Relaxed structures from a DFT study of gaseous Ta(NtBu)Cl; name: (tert-butylimido)chlorotantalum

They can include metastable forms and fragments. An ion may have rearranged or come apart. Learned potentials proposed many of the starting structures.

The neutral form of Ta(NtBu)Cl (4 C, 1 Cl, 9 H, 1 N and 1 Ta atoms, singlet), relaxed in ωB97X-D3(BJ):
16
pbc="F F F"
Ta -1.311 2.718 0.467
C 0.375 -0.165 -1.42
C -0.114 -0.176 0.034
C -1.074 -1.349 0.27
C 1.075 -0.25 1.001
N -0.831 1.058 0.284
H -0.478 -0.077 -2.111
H 1.049 0.689 -1.592
H 0.921 -1.094 -1.653
H -1.939 -1.28 -0.407
H -1.444 -1.34 1.307
H -0.563 -2.308 0.089
H 1.752 0.603 0.841
H 1.643 -1.182 0.846
H 0.724 -0.223 2.044
Cl 0.214 4.375 0

The cation of Ta(NtBu)Cl (4 C, 1 Cl, 9 H, 1 N and 1 Ta atoms, charge +1, doublet), relaxed in ωB97X-D3(BJ):
16
pbc="F F F"
Ta -1.23 -2.8 0.199
C 1.331 0.136 0.997
C 0.197 0.009 -0.026
C 0.705 0.216 -1.457
C -0.965 0.952 0.3
N -0.315 -1.361 0.059
H 2.144 -0.571 0.777
H 1.743 1.155 0.959
H 0.963 -0.047 2.018
H -0.109 0.092 -2.187
H 1.104 1.237 -1.558
H 1.513 -0.492 -1.697
H -0.617 1.994 0.243
H -1.347 0.772 1.317
H -1.79 0.826 -0.418
Cl -3.327 -2.12 0.473

The anion of Ta(NtBu)Cl (4 C, 1 Cl, 9 H, 1 N and 1 Ta atoms, charge -1, doublet), relaxed in ωB97X-D3(BJ):
16
pbc="F F F"
Ta 1.289 -1.812 2.057
C 0.856 1.278 -0.431
C -0.093 0.102 -0.139
C -1.424 0.641 0.413
C -0.355 -0.68 -1.438
N 0.508 -0.767 0.828
H 0.43 1.975 -1.176
H 1.817 0.894 -0.809
H 1.06 1.831 0.5
H -1.243 1.188 1.352
H -2.1 -0.199 0.639
H -1.922 1.318 -0.306
H -1.021 -1.533 -1.23
H -0.819 -0.043 -2.214
H 0.594 -1.083 -1.828
Cl 2.424 -3.111 3.783
